Relaxed crystal structures

SF6 (Im-3m), relaxed in r2SCAN+rVV10:
{"group": "Im-3m", "cell": {"a": 5.701}, "sites": [["S", "2a", 0, 0, 0], ["F", "12e", 0.2759, 0, 0]]}

Bi2SF4 (R3m), relaxed in r2SCAN+rVV10:
{"group": "R3m", "cell": {"a": 4.068, "c": 22.584}, "sites": [["S", "3a", 0, 0, 0], ["Bi", "3a", 0, 0, 0.7383], ["Bi", "3a", 0, 0, 0.2315], ["F", "3a", 0, 0, 0.1377], ["F", "3a", 0, 0, 0.8608], ["F", "3a", 0, 0, 0.4251], ["F", "3a", 0, 0, 0.5662]]}

La2SF4 (R-3m), relaxed in r2SCAN+rVV10:
{"group": "R-3m", "cell": {"a": 4.145, "c": 22.559}, "sites": [["La", "6c", 0, 0, 0.2454], ["S", "3a", 0, 0, 0], ["F", "6c", 0, 0, 0.1385], ["F", "6c", 0, 0, 0.4296]]}

Sr5BiS2F9 (P4mm), relaxed in r2SCAN+rVV10:
{"group": "P4mm", "cell": {"a": 4.023, "c": 18.695}, "sites": [["Sr", "1b", 0.5, 0.5, 0.003], ["Sr", "1a", 0, 0, 0.1551], ["Sr", "1b", 0.5, 0.5, 0.311], ["Sr", "1a", 0, 0, 0.4669], ["Sr", "1b", 0.5, 0.5, 0.6215], ["F", "2c", 0.5, 0, 0.0781], ["F", "2c", 0.5, 0, 0.2328], ["F", "2c", 0.5, 0, 0.3887], ["F", "2c", 0.5, 0, 0.5439], ["S", "1a", 0, 0, 0.6871], ["Bi", "1a", 0, 0, 0.8208], ["S", "1b", 0.5, 0.5, 0.8375], ["F", "1a", 0, 0, 0.9628]]}

Sr6BiS2ClF10 (I4mm), relaxed in r2SCAN+rVV10:
{"group": "I4mm", "cell": {"a": 4.053, "c": 44.62}, "sites": [["Sr", "2a", 0, 0, 0.5], ["Sr", "2a", 0, 0, 0.0644], ["Sr", "2a", 0, 0, 0.6293], ["Sr", "2a", 0, 0, 0.1942], ["Sr", "2a", 0, 0, 0.7592], ["Sr", "2a", 0, 0, 0.3235], ["F", "4b", 0, 0.5, 0.0319], ["F", "4b", 0, 0.5, 0.0965], ["F", "4b", 0, 0.5, 0.1614], ["F", "4b", 0, 0.5, 0.2264], ["F", "4b", 0, 0.5, 0.291], ["S", "2a", 0, 0, 0.85], ["Bi", "2a", 0, 0, 0.9058], ["S", "2a", 0, 0, 0.4151], ["Cl", "2a", 0, 0, 0.9764]]}

Ca6BiS2ClF10 (I4mm), relaxed in r2SCAN+rVV10:
{"group": "I4mm", "cell": {"a": 3.848, "c": 43.046}, "sites": [["Ca", "2a", 0, 0, 0.5], ["Ca", "2a", 0, 0, 0.0621], ["Ca", "2a", 0, 0, 0.6248], ["Ca", "2a", 0, 0, 0.1875], ["Ca", "2a", 0, 0, 0.7502], ["Ca", "2a", 0, 0, 0.3124], ["F", "4b", 0, 0.5, 0.0306], ["F", "4b", 0, 0.5, 0.093], ["F", "4b", 0, 0.5, 0.1557], ["F", "4b", 0, 0.5, 0.2184], ["F", "4b", 0, 0.5, 0.2809], ["S", "2a", 0, 0, 0.8404], ["Bi", "2a", 0, 0, 0.8988], ["S", "2a", 0, 0, 0.412], ["Cl", "2a", 0, 0, 0.9738]]}

LiCa5BiS2F10 (I4mm), relaxed in r2SCAN+rVV10:
{"group": "I4mm", "cell": {"a": 3.867, "c": 37.844}, "sites": [["Li", "2a", 0, 0, 0.5016], ["Ca", "2a", 0, 0, 0.0473], ["Ca", "2a", 0, 0, 0.6188], ["Ca", "2a", 0, 0, 0.1899], ["Ca", "2a", 0, 0, 0.761], ["Ca", "2a", 0, 0, 0.3316], ["F", "4b", 0, 0.5, 0.0128], ["F", "4b", 0, 0.5, 0.0836], ["F", "4b", 0, 0.5, 0.1548], ["F", "4b", 0, 0.5, 0.2259], ["F", "4b", 0, 0.5, 0.2968], ["S", "2a", 0, 0, 0.8637], ["Bi", "2a", 0, 0, 0.9292], ["S", "2a", 0, 0, 0.4356]]}

LiCa5BiS2F10 (I4mm), relaxed in r2SCAN:
{"group": "I4mm", "cell": {"a": 3.878, "c": 38.311}, "sites": [["Li", "2a", 0, 0, 0.5019], ["Ca", "2a", 0, 0, 0.0476], ["Ca", "2a", 0, 0, 0.6186], ["Ca", "2a", 0, 0, 0.1891], ["Ca", "2a", 0, 0, 0.7598], ["Ca", "2a", 0, 0, 0.3298], ["F", "4b", 0, 0.5, 0.0136], ["F", "4b", 0, 0.5, 0.0839], ["F", "4b", 0, 0.5, 0.1546], ["F", "4b", 0, 0.5, 0.2251], ["F", "4b", 0, 0.5, 0.2955], ["S", "2a", 0, 0, 0.8623], ["Bi", "2a", 0, 0, 0.9271], ["S", "2a", 0, 0, 0.4354]]}

Ca8YBiS4F14 (P4mm), relaxed in r2SCAN+rVV10:
{"group": "P4mm", "cell": {"a": 3.852, "c": 30.002}, "sites": [["Ca", "1a", 0, 0, 0], ["Ca", "1b", 0.5, 0.5, 0.0886], ["Ca", "1a", 0, 0, 0.1786], ["Ca", "1b", 0.5, 0.5, 0.2685], ["Ca", "1a", 0, 0, 0.3584], ["Ca", "1b", 0.5, 0.5, 0.4483], ["Ca", "1a", 0, 0, 0.5383], ["Ca", "1b", 0.5, 0.5, 0.6273], ["F", "2c", 0.5, 0, 0.045], ["F", "2c", 0.5, 0, 0.1345], ["F", "2c", 0.5, 0, 0.2244], ["F", "2c", 0.5, 0, 0.3144], ["F", "2c", 0.5, 0, 0.4043], ["F", "2c", 0.5, 0, 0.4942], ["F", "2c", 0.5, 0, 0.5838], ["S", "1a", 0, 0, 0.6695], ["Bi", "1a", 0, 0, 0.7532], ["S", "1b", 0.5, 0.5, 0.7724], ["S", "1a", 0, 0, 0.8601], ["Y", "1b", 0.5, 0.5, 0.8754], ["S", "1b", 0.5, 0.5, 0.9581]]}

LiSrCa4BiS2F10 (I4mm), relaxed in r2SCAN+rVV10:
{"group": "I4mm", "cell": {"a": 3.9, "c": 38}, "sites": [["Li", "2a", 0, 0, 0.5026], ["Ca", "2a", 0, 0, 0.0479], ["Ca", "2a", 0, 0, 0.6189], ["Ca", "2a", 0, 0, 0.1894], ["Ca", "2a", 0, 0, 0.7599], ["Sr", "2a", 0, 0, 0.3341], ["F", "4b", 0, 0.5, 0.0133], ["F", "4b", 0, 0.5, 0.0836], ["F", "4b", 0, 0.5, 0.1542], ["F", "4b", 0, 0.5, 0.2247], ["F", "4b", 0, 0.5, 0.2951], ["S", "2a", 0, 0, 0.8678], ["Bi", "2a", 0, 0, 0.9329], ["S", "2a", 0, 0, 0.4373]]}

LiCa7Y2BiS4F16 (I4mm), relaxed in r2SCAN+rVV10:
{"group": "I4mm", "cell": {"a": 3.839, "c": 62.219}, "sites": [["Li", "2a", 0, 0, 0.4997], ["Ca", "2a", 0, 0, 0.0277], ["Ca", "2a", 0, 0, 0.5714], ["Ca", "2a", 0, 0, 0.1148], ["Ca", "2a", 0, 0, 0.6583], ["Ca", "2a", 0, 0, 0.2017], ["Ca", "2a", 0, 0, 0.7452], ["Ca", "2a", 0, 0, 0.3957], ["Y", "2a", 0, 0, 0.2914], ["Y", "2a", 0, 0, 0.8499], ["S", "2a", 0, 0, 0.8049], ["S", "2a", 0, 0, 0.3366], ["S", "2a", 0, 0, 0.9154], ["S", "2a", 0, 0, 0.4597], ["Bi", "2a", 0, 0, 0.9553], ["F", "4b", 0, 0.5, 0.0065], ["F", "4b", 0, 0.5, 0.0498], ["F", "4b", 0, 0.5, 0.0933], ["F", "4b", 0, 0.5, 0.1367], ["F", "4b", 0, 0.5, 0.1802], ["F", "4b", 0, 0.5, 0.2236], ["F", "4b", 0, 0.5, 0.2668], ["F", "4b", 0, 0.5, 0.3747]]}

LiCa7Lu2BiS4F16 (I4mm), relaxed in r2SCAN+rVV10:
{"group": "I4mm", "cell": {"a": 3.82, "c": 62.157}, "sites": [["Li", "2a", 0, 0, 0.5003], ["Ca", "2a", 0, 0, 0.0284], ["Ca", "2a", 0, 0, 0.5722], ["Ca", "2a", 0, 0, 0.1158], ["Ca", "2a", 0, 0, 0.6595], ["Ca", "2a", 0, 0, 0.2031], ["Ca", "2a", 0, 0, 0.7467], ["Ca", "2a", 0, 0, 0.3953], ["Lu", "2a", 0, 0, 0.2927], ["Lu", "2a", 0, 0, 0.8497], ["S", "2a", 0, 0, 0.8059], ["S", "2a", 0, 0, 0.3368], ["S", "2a", 0, 0, 0.9151], ["S", "2a", 0, 0, 0.4601], ["Bi", "2a", 0, 0, 0.9551], ["F", "4b", 0, 0.5, 0.0071], ["F", "4b", 0, 0.5, 0.0506], ["F", "4b", 0, 0.5, 0.0942], ["F", "4b", 0, 0.5, 0.1379], ["F", "4b", 0, 0.5, 0.1815], ["F", "4b", 0, 0.5, 0.2251], ["F", "4b", 0, 0.5, 0.2684], ["F", "4b", 0, 0.5, 0.3742]]}

LiCa7Y2BiS4F16 (Cmcm), relaxed in r2SCAN+rVV10:
{"group": "Cmcm", "cell": {"a": 3.827, "b": 124.638, "c": 3.843}, "sites": [["Li", "4c", 0, 0.0063, 0.25], ["Ca", "4c", 0, 0.4796, 0.25], ["Ca", "4c", 0, 0.0422, 0.25], ["Ca", "4c", 0, 0.4361, 0.25], ["Ca", "4c", 0, 0.0856, 0.25], ["Ca", "4c", 0, 0.3927, 0.25], ["Ca", "4c", 0, 0.129, 0.25], ["Ca", "4c", 0, 0.2958, 0.25], ["Y", "4c", 0, 0.3479, 0.25], ["Y", "4c", 0, 0.1813, 0.25], ["S", "4c", 0, 0.1588, 0.25], ["S", "4c", 0, 0.3254, 0.25], ["S", "4c", 0, 0.2141, 0.25], ["S", "4c", 0, 0.2617, 0.25], ["Bi", "4c", 0, 0.2343, 0.25], ["F", "4c", 0, 0.991, 0.25], ["F", "4c", 0, 0.5105, 0.25], ["F", "4c", 0, 0.969, 0.25], ["F", "4c", 0, 0.5317, 0.25], ["F", "4c", 0, 0.9471, 0.25], ["F", "4c", 0, 0.5532, 0.25], ["F", "4c", 0, 0.9253, 0.25], ["F", "4c", 0, 0.5748, 0.25], ["F", "4c", 0, 0.9036, 0.25], ["F", "4c", 0, 0.5965, 0.25], ["F", "4c", 0, 0.8819, 0.25], ["F", "4c", 0, 0.6181, 0.25], ["F", "4c", 0, 0.8603, 0.25], ["F", "4c", 0, 0.6397, 0.25], ["F", "4c", 0, 0.8063, 0.25], ["F", "4c", 0, 0.6936, 0.25]]}

LiCa7Y2BiS4F16 (Cmmm), relaxed in r2SCAN+rVV10:
{"group": "Cmmm", "cell": {"a": 5.417, "b": 63.014, "c": 5.399}, "sites": [["Ca", "2a", 0, 0, 0], ["Ca", "2c", 0.5, 0, 0.5], ["Ca", "4i", 0, 0.457, 0], ["Ca", "4j", 0, 0.043, 0.5], ["Ca", "4i", 0, 0.086, 0], ["Ca", "4j", 0, 0.414, 0.5], ["Ca", "4i", 0, 0.3707, 0], ["Ca", "4j", 0, 0.1288, 0.5], ["Y", "4i", 0, 0.176, 0], ["Y", "4j", 0, 0.3258, 0.5], ["S", "4i", 0, 0.3126, 0], ["S", "4j", 0, 0.1869, 0.5], ["S", "4i", 0, 0.2234, 0], ["S", "4j", 0, 0.2756, 0.5], ["Bi", "4j", 0, 0.2294, 0.5], ["Li", "4i", 0, 0.2742, 0], ["F", "16r", 0.25, 0.0215, 0.25], ["F", "16r", 0.25, 0.0645, 0.25], ["F", "16r", 0.2504, 0.1075, 0.2496], ["F", "16r", 0.2492, 0.1502, 0.2528]]}
